Crystal record: Sr4MgZnSbAs3 (Cm)

This crystal was derived from Sr2MgSb2 (Cmc21; itself a constructed crystal) by replacing 50% of the Mg by Zn in an ordered pattern, then replacing 75% of the Sb by As in an ordered pattern.

How was it computed?
We optimised the atoms and lattice with plane-wave HSE06 in VASP, keeping the symmetry. For comparison we relaxed it with r2SCAN (VASP).

Computing times, on virtual CPUs of a shared Intel Xeon server
Method | k-points | One run
HSE06 (VASP) | 3×2×3 | 6.2 min on 8 CPUs
r2SCAN (VASP) | 5×3×5 | 3.7 min on 4 CPUs
M06-SX (VASP) | 3×2×3 | 2.7 min on 16 CPUs
One run is the wall time to compute the 10-atom cell from scratch, at fixed geometry with those k-points, plus any analysis of its bands, orbitals and charges, which differs between methods. Semilocal runs correct the energies, forces and stresses of HSE06 (VASP) for a coarse k-mesh, and a single run's time leaves them out.

Spin-orbit coupling is left out of the properties listed below, though the crystal holds Sb. The HSE06 k-mesh is coarse, which can put its gap about 0.1 eV off.

What does the calculation predict?
Method | Band gap (eV) | Formation energy (eV/atom) | Volume per atom (Å³)
HSE06 | 1.09 | −1.107 | 29.39
r2SCAN | 0.80 | −1.165 | 29.41

In HSE06 the gap is direct; the valence edge is mainly Sb p and As p; the conduction edge is mainly As s and Zn s. PBEsol in the program VASP disagrees on the band gap, giving 0.45 eV.

What is known of its stability?
At 0 K, the machine-learned potential MACE-MPA-0+D3(BJ) finds no imaginary vibration in a supercell of 20 atoms. Its HSE06 energy of mixing from Sr4MgZnSb4 and Sr4MgZnAs4 in the Cm structure is +8 meV/atom.

Where are the atoms?
{"space_group": "Cm (No. 8)", "abc_angstrom": [16.82, 4.454, 7.845], "angles": [90, 90.38, 90], "sites": [["Zn", "2a", 0.5933, 0, 0.6535], ["Mg", "2a", 0.4044, 0, 0.1441], ["Sr", "2a", 0.9629, 0, 0.5084], ["Sr", "2a", 0.0353, 0, 0.9885], ["Sr", "2a", 0.7908, 0, 0.8434], ["Sr", "2a", 0.2116, 0, 0.3476], ["As", "2a", 0.8314, 0, 0.2296], ["As", "2a", 0.1666, 0, 0.7297], ["Sb", "2a", 0.5663, 0, 0.296], ["As", "2a", 0.4374, 0, 0.7949]]}